Relaxed structures: P-3m1 Sb2Te(0001) on R3m MoS2(0001)

4 cells of Sb2Te(0001) on 7 of MoS2(0001), with [1-210] along [41-50]; the film is strained by −2.6% and −2.6% in the plane and +4.2% along its normal. The learned potential PET-MAD placed the film on the substrate, for up to three pairs of terminations. DFT then relaxed up to 6 Å on each side of the interface, with the rest of the substrate held and the rest of the film rigid, and the same atoms of each slab alone.

The strained slab of P-3m1 Sb2Te(0001) alone (24 Sb and 12 Te atoms), relaxed in r2SCAN+rVV10:
36
Lattice="-1.5888 8.2555 0 -6.3551 -5.5037 0 0 0 28.8" pbc="T T F"
Sb -6.138 -4.464 6.459
Sb -2.961 -1.712 6.459
Sb -6.933 -0.337 6.459
Sb -3.755 2.415 6.459
Sb -5.345 -2.174 8.022
Sb -2.167 0.578 8.022
Sb -6.139 1.954 8.022
Sb -2.962 4.706 8.022
Sb -4.514 0.224 10.496
Sb -1.337 2.976 10.496
Sb -5.309 4.352 10.496
Sb -2.131 7.104 10.496
Sb -6.104 -4.364 12.058
Sb -2.926 -1.612 12.058
Sb -6.898 -0.236 12.058
Sb -3.721 2.516 12.058
Te -5.309 -2.072 14.77
Te -2.131 0.68 14.77
Te -6.103 2.056 14.77
Te -2.925 4.808 14.77
Sb -4.514 0.222 16.515
Sb -1.337 2.974 16.515
Sb -5.309 4.349 16.515
Sb -2.131 7.101 16.515
Te -6.104 -4.364 18.495
Te -2.926 -1.613 18.495
Te -6.899 -0.237 18.495
Te -3.721 2.515 18.495
Sb -5.307 -2.064 20.513
Sb -2.129 0.688 20.513
Sb -6.101 2.064 20.513
Sb -2.924 4.816 20.513
Te -4.515 0.223 22.24
Te -1.337 2.975 22.24
Te -5.309 4.351 22.24
Te -2.132 7.103 22.24

The interface (28 Mo, 56 S, 24 Sb and 12 Te atoms), relaxed in r2SCAN+rVV10:
120
Lattice="-1.5888 8.2555 0 -6.3551 -5.5037 0 0 0 53.76" pbc="T T F"
S -6.357 -1.825 6.526
S -3.18 -1.825 6.526
S -4.768 0.927 6.526
S -1.591 0.926 6.526
S -6.357 3.678 6.526
S -3.18 3.678 6.526
S -1.591 6.43 6.526
Mo -4.769 -2.743 8.081
Mo -6.358 0.008 8.081
Mo -3.18 0.008 8.081
Mo -0.003 0.009 8.081
Mo -4.769 2.76 8.081
Mo -1.591 2.76 8.081
Mo -3.18 5.512 8.081
S -6.357 -1.824 9.635
S -3.18 -1.824 9.635
S -4.768 0.928 9.635
S -1.591 0.928 9.635
S -6.357 3.679 9.635
S -3.179 3.679 9.635
S -1.591 6.431 9.635
S -4.766 -2.752 12.669
S -6.355 0 12.669
S -3.178 0 12.669
S 0 0 12.669
S -4.766 2.752 12.669
S -1.589 2.752 12.669
S -3.178 5.504 12.669
Mo -6.355 -3.669 14.224
Mo -4.766 -0.917 14.224
Mo -1.589 -0.917 14.224
Mo -6.355 1.835 14.224
Mo -3.178 1.835 14.224
Mo -4.766 4.586 14.224
Mo -1.589 4.586 14.224
S -4.766 -2.752 15.779
S -6.355 0 15.779
S -3.178 0 15.779
S 0 0 15.779
S -4.766 2.752 15.779
S -1.589 2.752 15.779
S -3.178 5.504 15.779
S -6.355 -3.669 18.872
S -4.766 -0.917 18.872
S -1.589 -0.917 18.872
S -6.355 1.835 18.872
S -3.178 1.835 18.872
S -4.766 4.586 18.872
S -1.589 4.586 18.872
Mo -6.355 -1.835 20.427
Mo -3.178 -1.835 20.427
Mo -4.766 0.917 20.427
Mo -1.589 0.917 20.427
Mo -6.355 3.669 20.427
Mo -3.178 3.669 20.427
Mo -1.589 6.421 20.427
S -6.355 -3.669 21.982
S -4.766 -0.917 21.982
S -1.589 -0.917 21.982
S -6.355 1.835 21.982
S -3.178 1.835 21.982
S -4.766 4.586 21.982
S -1.589 4.586 21.982
S -6.356 -1.853 25.027
S -3.179 -1.851 25.027
S -4.768 0.903 25.015
S -1.589 0.908 25.027
S -6.363 3.657 25.026
S -3.177 3.659 25.026
S -1.594 6.408 25.026
Mo -4.768 -2.767 26.583
Mo -6.356 -0.016 26.571
Mo -3.179 -0.013 26.572
Mo -4.771 2.738 26.569
Mo -1.591 2.74 26.583
Mo -3.18 5.489 26.583
Mo -1.593 8.24 26.582
S -6.352 -1.846 28.137
S -3.178 -1.841 28.137
S -4.768 0.906 28.108
S -1.595 0.907 28.137
S -6.359 3.648 28.134
S -3.189 3.654 28.134
S -1.585 6.401 28.134
Te -4.022 -3.326 31.556
Te -0.849 -0.586 31.555
Te -4.827 0.788 31.591
Te -1.649 3.542 31.552
Sb -6.402 -3.766 33.266
Sb -3.22 -1.018 33.295
Sb -7.201 0.36 33.293
Sb -4.014 3.116 33.289
Te -5.615 -1.497 35.299
Te -2.435 1.261 35.299
Te -6.412 2.633 35.296
Te -3.234 5.383 35.308
Sb -4.021 -3.316 37.303
Sb -0.843 -0.564 37.303
Sb -4.815 0.812 37.303
Sb -1.637 3.564 37.303
Te -6.407 -3.775 39.048
Te -3.229 -1.023 39.048
Te -7.201 0.353 39.048
Te -4.023 3.105 39.048
Sb -5.613 -1.481 41.759
Sb -2.436 1.271 41.759
Sb -6.407 2.647 41.759
Sb -3.23 5.399 41.759
Sb -4.026 -3.31 43.324
Sb -0.849 -0.558 43.324
Sb -4.821 0.818 43.324
Sb -1.643 3.57 43.324
Sb -6.407 -3.769 45.703
Sb -3.229 -1.017 45.703
Sb -7.201 0.359 45.703
Sb -4.024 3.111 45.703
Sb -5.614 -1.478 47.267
Sb -2.436 1.274 47.267
Sb -6.408 2.65 47.267
Sb -3.231 5.402 47.267

The strained slab of P-3m1 Sb2Te(0001) alone (24 Sb and 12 Te atoms), relaxed in r2SCAN+rVV10:
36
Lattice="-1.5888 8.2555 0 -6.3551 -5.5037 0 0 0 28.8" pbc="T T F"
Te -4.033 -3.345 6.542
Te -0.855 -0.593 6.542
Te -4.827 0.783 6.542
Te -1.65 3.535 6.542
Sb -6.405 -3.774 8.264
Sb -3.227 -1.022 8.264
Sb -7.199 0.353 8.264
Sb -4.022 3.105 8.264
Te -5.621 -1.506 10.277
Te -2.443 1.246 10.277
Te -6.415 2.622 10.277
Te -3.238 5.374 10.277
Sb -4.026 -3.327 12.281
Sb -0.849 -0.575 12.281
Sb -4.821 0.801 12.281
Sb -1.643 3.553 12.281
Te -6.412 -3.787 14.027
Te -3.235 -1.035 14.027
Te -7.207 0.341 14.027
Te -4.029 3.093 14.027
Sb -5.619 -1.493 16.738
Sb -2.441 1.259 16.738
Sb -6.413 2.635 16.738
Sb -3.236 5.387 16.738
Sb -4.032 -3.321 18.303
Sb -0.854 -0.57 18.303
Sb -4.826 0.806 18.303
Sb -1.649 3.558 18.303
Sb -6.413 -3.781 20.681
Sb -3.235 -1.029 20.681
Sb -7.207 0.347 20.681
Sb -4.029 3.099 20.681
Sb -5.62 -1.489 22.246
Sb -2.442 1.262 22.246
Sb -6.414 2.638 22.246
Sb -3.236 5.39 22.246
